Relaxed structures from a DFT study of a Si dangling bond (backed by two Si and one O) near the interface of HfO2/SiO2 on Si(001)

They can include metastable forms and reference structures, such as a clean host or a free molecule. Learned potentials proposed many of the starting structures, and made any amorphous part.

A reaction's end (ClH4Hf33O130Si122, net moment 1 μB), relaxed in HSE06:
290
Lattice="10.8885 0 0 0 10.8885 0 1.0762 -0.3654 37.9438" pbc="T T T"
O 2.847 2.729 0.158
O 8.31 8.118 0.212
Si 4.025 3.852 0.291
Si 9.456 9.268 0.264
Si 1.588 1.731 0.423
Si 1.997 7.056 0.372
Si 4.093 9.395 0.423
Si 7.192 6.978 0.497
Si 7.501 1.801 0.577
Si 9.166 3.576 0.619
Si 0.233 8.149 1.54
Si 2.817 0.056 1.619
Si 8.475 0.019 1.711
Si 5.663 2.782 1.657
Si 3.018 5.466 1.714
Si 5.622 8.199 1.741
Si 8.294 5.389 1.798
Si 0.092 2.764 1.853
Si 4.259 1.382 2.975
Si 9.773 6.798 2.99
Si 1.516 9.534 2.994
Si 7.023 9.576 3.041
Si 1.549 4.163 3.063
Si 4.33 6.806 3.122
Si 9.771 1.295 3.188
Si 6.912 4.108 3.155
Si 5.617 0.031 4.374
Si 2.915 2.744 4.368
Si 8.335 2.708 4.427
Si 0.199 5.493 4.429
Si 2.899 8.193 4.375
Si 8.391 8.169 4.359
Si 5.63 5.47 4.528
Si 0.242 10.838 4.487
Si 4.27 9.549 5.749
Si 1.591 1.377 5.775
Si 6.965 1.367 5.769
Si 4.235 4.085 5.793
Si 9.716 4.094 5.759
Si 7.044 6.841 5.792
Si 1.551 6.851 5.766
Si 9.719 9.501 5.785
Si 2.936 0.024 7.144
Si 8.343 0 7.098
Si 5.622 2.734 7.125
Si 11.084 2.733 7.113
Si 2.889 5.477 7.115
Si 8.376 5.451 7.148
Si 5.645 8.196 7.118
Si 11.079 8.163 7.149
Si 4.294 1.389 8.508
Si 9.698 1.366 8.453
Si 1.537 4.123 8.469
Si 6.981 4.088 8.485
Si 4.272 6.817 8.465
Si 9.729 6.809 8.518
Si 1.556 9.534 8.481
Si 7.008 9.549 8.486
Si 5.67 0.027 9.846
Si 11.038 -0.014 9.802
Si 8.337 2.713 9.833
Si 2.929 2.799 9.812
Si 5.619 5.456 9.833
Si 2.934 8.182 9.836
Si 11.08 5.449 9.869
Si 8.347 8.173 9.853
Si 1.538 1.393 11.044
Si 4.275 4.133 11.247
Si 9.672 4.09 11.183
Si 1.57 6.825 11.201
Si 6.962 6.815 11.196
Si 4.335 9.535 11.178
Si 9.692 9.532 11.229
Si 7.007 1.362 11.254
Si 2.933 0.088 12.36
Si 11.061 2.677 12.423
Si 8.31 5.458 12.549
Si 8.316 -0.048 12.644
Si 5.637 2.743 12.593
Si 2.943 5.543 12.615
Si 5.673 8.188 12.611
Si 11.091 8.175 12.551
Si 1.512 4.067 13.735
Si 1.633 9.624 13.72
Si 4.256 1.325 13.858
Si 9.761 1.317 13.865
Si 9.704 6.819 13.893
Si 6.963 4.106 13.983
Si 4.236 6.97 14.05
Si 7.011 9.485 14.119
Si 2.62 2.506 15.038
Si 10.829 5.15 15.038
Si 0.514 0.204 15.136
Si 8.643 2.9 15.128
Si 3.296 8.893 15.182
Si 5.126 10.458 15.165
Si 5.85 5.771 15.271
Si 8.239 7.84 15.439
O 1.536 1.403 15.55
O 9.722 4.05 15.588
O 7.053 6.761 15.736
O 3.112 3.22 16.409
O 8.164 2.109 16.478
H 5.39 0.012 16.564
O 11.133 10.33 16.566
O 5.135 5.398 16.721
H 3.616 5.915 16.735
O 2.571 9.028 16.671
Cl 2.334 6.209 16.798
O 8.918 8.046 16.927
Si 1.261 9.476 17.522
O 6.499 3.518 17.808
Si 2.611 3.319 17.943
O 10.142 5.891 17.942
Si 7.877 2.68 17.962
O 1.064 3.844 18.078
Si 5.348 4.587 18.119
Si 9.849 7.479 18.141
O 11.264 8.254 18.105
O 9.222 3.471 18.429
O 2.719 1.855 18.59
O 3.864 4.147 18.612
Si 10.526 4.451 18.613
O 1.83 10.289 18.792
O 7.454 1.516 18.973
O 5.982 5.502 19.287
Si 2.052 0.789 19.581
O 9.1 7.713 19.592
O 0.585 1.385 19.96
O 6.687 10.085 19.979
O 10.705 4.7 20.188
Si 7.548 0.558 20.257
O 9.149 0.296 20.43
Si 6.387 5.176 20.822
O 2.929 0.596 20.914
Si 10.389 1.071 21.085
O 7.828 4.539 21.126
Si 9.234 7.981 21.19
Hf 6.007 8.808 21.3
O 5.275 4.161 21.454
O 6.365 6.661 21.489
O 10.375 8.959 21.593
O 7.093 1.21 21.652
O 3.26 5.777 21.68
Hf 9.735 4.482 21.827
O 10.017 2.434 21.947
O 4.157 8.25 21.885
O 7.874 8.543 21.996
O 9.344 6.582 22.059
O 2.848 3.169 22.203
Si 3.888 4.386 22.216
O 1.563 7.718 22.16
O 11.023 0.293 22.357
Si 3.025 7.208 22.377
O 5.435 10.266 22.585
Hf 3.134 1.057 22.82
Hf 0.699 9.251 23.13
O 11.29 4.831 23.154
Hf 7.592 6.644 23.307
O 2.594 9.97 23.301
Hf 6.582 0.865 23.54
O 4.902 1.961 23.587
O 1.573 1.839 23.742
O 6.477 5.031 23.831
O 3.844 4.624 23.868
O 8.862 4.881 23.948
Hf 10.43 1.56 23.98
O 8.4 1.995 24.028
O 3.36 7.231 24.049
O 5.894 7.627 24.031
Hf 4.452 9.206 24.125
Hf 1.844 3.851 24.192
Hf 10.427 6.051 24.735
O 11.463 7.846 24.663
O 10.639 10.621 24.748
O 8.725 7.451 24.777
O 6.214 10.174 24.907
Hf 7.503 3.629 25.022
Hf 5.052 5.944 24.995
O 3.706 0.366 25.066
O 11.001 3.095 25.274
O 6.573 1.695 25.547
O 1.378 5.506 25.467
Hf 4.543 2.215 25.724
O 2.715 3.026 25.905
O 5.59 4.033 25.937
Hf 2.161 7.337 26.013
O 3.712 8.799 26.025
O 6.697 6.293 26.338
O 3.76 6.05 26.513
O 8.605 9.782 26.525
O 9.784 6.016 26.61
Hf 6.823 -0.227 26.767
Hf 8.301 7.598 26.782
Hf 10.525 10.44 26.798
O 1.453 0.79 26.863
O 7.987 3.774 26.918
O 1.284 9.138 26.876
Hf 3.018 10.491 26.911
O 9.925 1.471 27.046
Hf 0.937 2.728 27.171
O 4.69 0.911 27.354
O 6.503 8.841 27.571
Hf 6.511 4.936 27.903
O 9.978 7.954 28.019
O 1.947 6.92 28.07
O 7.26 1.155 28.195
O 10.384 3.931 28.21
O 2.24 3.804 28.328
Hf 8.871 2.514 28.386
O 4.909 3.692 28.467
Hf 3.379 5.486 28.495
O 8.026 6.194 28.55
Hf 9.956 5.876 28.749
O 5.218 6.412 28.854
O 2.774 9.736 28.874
O 10.623 10.344 28.877
Hf 0.836 8.527 28.979
Hf 5.594 1.896 29.212
O 0.922 1.885 29.363
O 7.297 3.483 29.416
Hf 5.766 8.351 29.398
O 5.402 10.505 29.659
O 3.727 1.527 29.905
O 11.065 6.954 30.113
Hf 2.354 2.99 30.21
O 9.269 1.888 30.273
O 2.898 5.122 30.38
O 7.375 8.232 30.382
Hf 3.604 10.385 30.528
Hf 10.892 0.502 30.588
O 9.542 4.663 30.766
O 4.411 8.502 30.902
O 0.911 9.374 30.886
O 5.853 2.508 31.251
Hf 7.928 3.258 31.405
O 1.941 0.864 31.61
O 1.064 3.704 31.67
Si 7.715 8.423 31.947
Si 10.585 4.512 31.978
O 3.511 3.404 32.067
O 7.072 4.936 32.095
Hf 11.164 7.88 32.144
O 9.175 7.861 32.197
O 9.88 0.109 32.281
O 2.402 7.23 32.263
O 7.469 9.966 32.33
Si 4.827 2.611 32.519
Hf 2.52 5.205 32.463
O 7.82 1.722 32.635
O 11.245 5.83 32.618
O 3.21 9.856 32.704
O 6.512 7.604 32.765
Si 8.414 0.262 32.932
O 4.246 1.133 32.885
Si 2.738 0.488 32.999
O 4.734 5.97 32.953
Hf 4.059 7.971 32.967
O 9.781 3.607 33.093
Si 6.382 5.955 33.103
O 5.425 3.316 33.859
O 11.181 8.723 33.937
O 1.916 0.792 34.317
O 2.442 5.226 34.422
O 7.187 5.852 34.517
O 8.265 0.082 34.554
Si 9.987 3.447 34.751
O 3.419 7.638 34.821
O 11.509 2.891 35.099
O 3.483 2.53 35.343
O 8.795 2.514 35.268
O 9.627 4.915 35.306
O 9.259 7.465 35.254
Si 5.106 2.793 35.385
Si 2.446 6.476 35.443
Si 10.751 8.145 35.37
O 6.201 1.577 35.522
Si 1.952 1.955 35.457
Si 8.48 6.067 35.487
Si 7.812 1.253 35.567
O 11.829 7 35.733
O 5.427 3.793 36.633
O 10.794 9.221 36.614
O 1.863 1.258 36.915
O 2.867 5.908 36.906
O 7.851 6.008 36.981
O 8.145 0.799 37.069
H 10.718 3.628 37.23
H 5.815 9.603 37.156
O 4.083 7.901 37.898

A reaction's end (ClH4Hf33O130Si122, net moment 1 μB), relaxed in HSE06:
290
Lattice="10.8885 0 0 0 10.8885 0 1.0762 -0.3654 37.9438" pbc="T T T"
O 2.871 2.71 0.211
Si 9.477 9.252 0.248
Si 4.045 3.836 0.285
Si 2.02 7.035 0.347
O 8.336 8.101 0.256
Si 1.606 1.711 0.423
Si 4.125 9.378 0.415
Si 7.212 6.958 0.489
Si 7.522 1.782 0.557
Si 9.193 3.558 0.612
Si 0.26 8.129 1.536
Si 2.845 0.034 1.62
Si 8.497 0.003 1.708
Si 5.69 2.764 1.66
Si 3.036 5.449 1.714
Si 5.647 8.179 1.746
Si 8.318 5.365 1.798
Si 0.109 2.742 1.861
Si 4.288 1.359 2.969
Si 9.801 6.774 2.978
Si 1.543 9.509 2.988
Si 7.052 9.555 3.034
Si 1.575 4.139 3.054
Si 4.352 6.784 3.116
Si 9.793 1.271 3.188
Si 6.94 4.085 3.156
Si 5.645 0.006 4.374
Si 2.941 2.718 4.367
Si 8.362 2.685 4.436
Si 0.224 5.465 4.427
Si 8.419 8.143 4.356
Si 2.924 8.169 4.38
Si 5.652 5.446 4.528
Si 0.268 10.81 4.487
Si 4.302 9.521 5.745
Si 1.619 1.348 5.77
Si 6.994 1.337 5.767
Si 4.262 4.057 5.788
Si 9.75 4.068 5.759
Si 1.58 6.816 5.761
Si 7.072 6.814 5.785
Si 9.748 9.47 5.78
Si 2.966 -0.006 7.144
Si 8.372 -0.033 7.101
Si 0.228 2.702 7.119
Si 5.648 2.702 7.123
Si 2.918 5.444 7.122
Si 8.406 5.424 7.147
Si 0.216 8.126 7.146
Si 5.676 8.167 7.124
Si 9.728 1.331 8.449
Si 4.328 1.353 8.505
Si 1.575 4.084 8.476
Si 7.012 4.055 8.47
Si 4.306 6.784 8.465
Si 9.756 6.778 8.517
Si 1.587 9.493 8.465
Si 7.039 9.518 8.49
Si 11.069 -0.064 9.792
Si 8.355 2.674 9.828
Si 2.973 2.757 9.826
Si 5.658 5.417 9.833
Si 2.965 8.154 9.838
Si 5.702 -0.003 9.858
Si 11.109 5.412 9.87
Si 8.379 8.143 9.866
Si 1.583 1.321 11.023
Si 9.689 4.049 11.163
Si 1.603 6.79 11.188
Si 6.988 6.781 11.195
Si 4.368 9.501 11.182
Si 9.725 9.507 11.238
Si 7.036 1.332 11.267
Si 4.34 4.083 11.253
Si 2.975 0.049 12.395
Si 11.068 2.586 12.369
Si 8.324 5.41 12.551
Si 2.992 5.501 12.585
Si 5.69 8.145 12.622
Si 11.127 8.139 12.552
Si 8.342 -0.073 12.667
Si 5.698 2.709 12.651
Si 1.56 3.965 13.599
Si 1.684 9.559 13.732
Si 4.295 1.289 13.906
Si 9.801 1.285 13.885
Si 9.708 6.791 13.864
Si 7.026 4.088 14.044
Si 4.259 6.91 14.052
Si 7.023 9.45 14.121
Si 10.948 5.126 14.892
Si 2.626 2.493 15.043
Si 0.562 0.142 15.143
Si 8.77 2.922 15.189
Si 3.313 8.795 15.235
Si 5.138 10.396 15.214
Si 5.854 5.75 15.331
Si 8.263 7.822 15.445
O 1.566 1.359 15.522
O 9.908 4.06 15.592
O 7.085 6.742 15.713
Cl 1.422 6.158 16.056
O 3.002 3.309 16.375
O 8.278 2.113 16.507
O 11.212 10.243 16.545
H 5.437 -0.051 16.603
O 5.111 5.435 16.729
O 2.572 8.794 16.709
O 8.961 8.092 16.89
O 6.437 3.463 17.606
Si 1.304 9.397 17.558
Si 2.552 3.366 17.942
O 10.048 5.919 17.938
Si 7.838 2.713 17.966
O 1.032 3.954 18.08
Si 5.327 4.555 18.075
Si 9.822 7.505 18.164
O 11.258 8.244 18.18
O 9.165 3.538 18.421
O 2.625 1.879 18.525
O 3.827 4.162 18.574
Si 10.471 4.506 18.642
O 1.908 10.289 18.741
O 7.397 1.613 19.023
H 5.478 7.917 19.238
O 6.067 5.29 19.283
Si 2.009 0.804 19.555
O 9.036 7.764 19.563
O 11.392 1.322 19.88
O 6.584 10.226 20.056
O 10.663 4.753 20.202
Si 7.477 0.646 20.324
O 9.074 0.341 20.451
O 2.857 0.67 20.893
Si 6.376 5.051 20.85
Hf 5.895 8.581 20.886
Si 10.35 1.08 21.073
O 7.813 4.426 21.171
Si 9.149 7.999 21.176
O 5.222 4.091 21.475
O 6.311 6.545 21.479
O 10.288 8.96 21.62
O 7.058 1.331 21.706
O 3.328 5.864 21.669
O 10.035 2.461 21.925
Hf 9.704 4.499 21.865
O 7.727 8.496 21.853
O 9.276 6.588 22.02
O 4.221 8.363 21.985
O 1.609 7.824 22.087
O 2.79 3.24 22.215
Si 3.857 4.433 22.239
O 10.987 0.306 22.338
Si 3.048 7.283 22.383
O 4.981 -0.172 22.686
Hf 3.202 1.059 22.811
Hf 0.667 9.283 23.12
O 11.275 4.874 23.162
Hf 7.531 6.709 23.289
O 2.515 10.037 23.379
Hf 6.442 0.972 23.547
O 4.85 2.202 23.713
O 1.566 1.853 23.766
O 6.453 5.076 23.838
O 3.791 4.71 23.879
O 8.841 4.924 23.944
Hf 10.424 1.59 23.963
O 3.328 7.281 24.047
O 8.395 2.08 24.052
O 5.875 7.654 24.078
Hf 4.464 9.291 24.076
Hf 1.827 3.857 24.184
O 11.442 7.866 24.634
O 10.604 -0.237 24.744
Hf 10.408 6.075 24.736
O 8.704 7.485 24.768
O 6.277 10.19 24.806
Hf 7.497 3.673 25.015
Hf 5.032 5.994 25
O 3.735 0.443 25.127
O 10.97 3.137 25.276
O 1.351 5.546 25.48
O 6.547 1.716 25.585
Hf 4.518 2.299 25.795
O 2.676 3.085 25.935
O 5.587 4.1 25.969
Hf 2.146 7.381 25.979
O 3.692 8.85 25.989
O 6.681 6.332 26.364
O 3.738 6.098 26.52
O 8.591 9.801 26.532
O 9.742 6.036 26.61
Hf 6.811 -0.187 26.706
Hf 8.277 7.625 26.765
Hf 10.512 10.471 26.78
O 1.435 0.822 26.875
O 7.967 3.79 26.93
O 1.258 9.162 26.867
Hf 3.013 10.524 26.891
O 9.914 1.497 27.051
Hf 0.907 2.761 27.151
O 4.687 0.917 27.405
O 6.457 8.891 27.555
Hf 6.481 4.947 27.897
O 9.958 7.965 28.023
O 1.918 6.947 28.066
O 7.256 1.139 28.197
O 10.357 3.947 28.223
O 2.202 3.839 28.343
Hf 8.842 2.526 28.374
O 4.883 3.668 28.45
Hf 3.34 5.523 28.478
O 8.002 6.197 28.57
Hf 9.928 5.899 28.73
O 5.187 6.426 28.859
O 2.767 9.735 28.863
O 10.608 10.361 28.878
Hf 11.707 8.546 28.959
Hf 5.578 1.87 29.203
O 0.911 1.902 29.394
O 7.264 3.475 29.424
Hf 5.746 8.374 29.375
O 5.378 10.511 29.702
O 3.708 1.527 29.934
O 11.042 6.974 30.12
Hf 2.354 3.006 30.199
O 9.244 1.891 30.279
O 2.898 5.148 30.387
O 7.353 8.256 30.375
Hf 3.564 10.382 30.522
Hf 10.876 0.518 30.576
O 9.518 4.652 30.802
O 4.392 8.497 30.905
O 0.924 9.385 30.88
O 5.846 2.493 31.27
Hf 7.909 3.251 31.387
O 1.93 0.861 31.639
O 1.066 3.72 31.673
Si 7.702 8.443 31.934
Si 10.579 4.511 31.991
O 3.509 3.419 32.075
O 7.07 4.932 32.111
Hf 11.151 7.884 32.105
O 9.162 7.889 32.201
O 9.877 0.108 32.286
O 2.389 7.24 32.274
O 7.451 9.983 32.336
Hf 2.508 5.214 32.44
Si 4.818 2.616 32.523
O 11.232 5.838 32.626
O 7.829 1.741 32.674
O 3.22 9.862 32.729
O 6.512 7.612 32.766
Si 8.412 0.27 32.927
O 4.231 1.159 32.947
Hf 4.059 7.978 32.94
Si 2.734 0.49 33.012
O 4.735 5.977 32.965
O 9.817 3.598 33.132
Si 6.38 5.965 33.098
O 5.421 3.325 33.871
O 11.191 8.71 33.934
O 1.917 0.787 34.344
O 2.435 5.219 34.42
O 7.191 5.862 34.522
O 8.275 0.076 34.559
Si 10.004 3.444 34.768
O 3.43 7.642 34.831
O 11.522 2.891 35.156
O 8.822 2.507 35.319
O 9.632 4.906 35.344
O 9.272 7.459 35.283
O 3.493 2.526 35.398
Si 5.114 2.79 35.378
Si 2.459 6.475 35.419
Si 10.769 8.132 35.354
O 6.215 1.582 35.543
Si 1.962 1.949 35.468
Si 8.486 6.061 35.478
Si 7.825 1.249 35.559
O 11.848 7.004 35.768
O 5.438 3.784 36.645
O 10.8 9.214 36.615
O 1.877 1.242 36.936
O 2.888 5.893 36.895
O 7.856 6.004 36.986
O 8.144 0.774 37.073
H 10.771 3.634 37.244
H 5.85 9.584 37.152
O 4.114 7.881 37.916
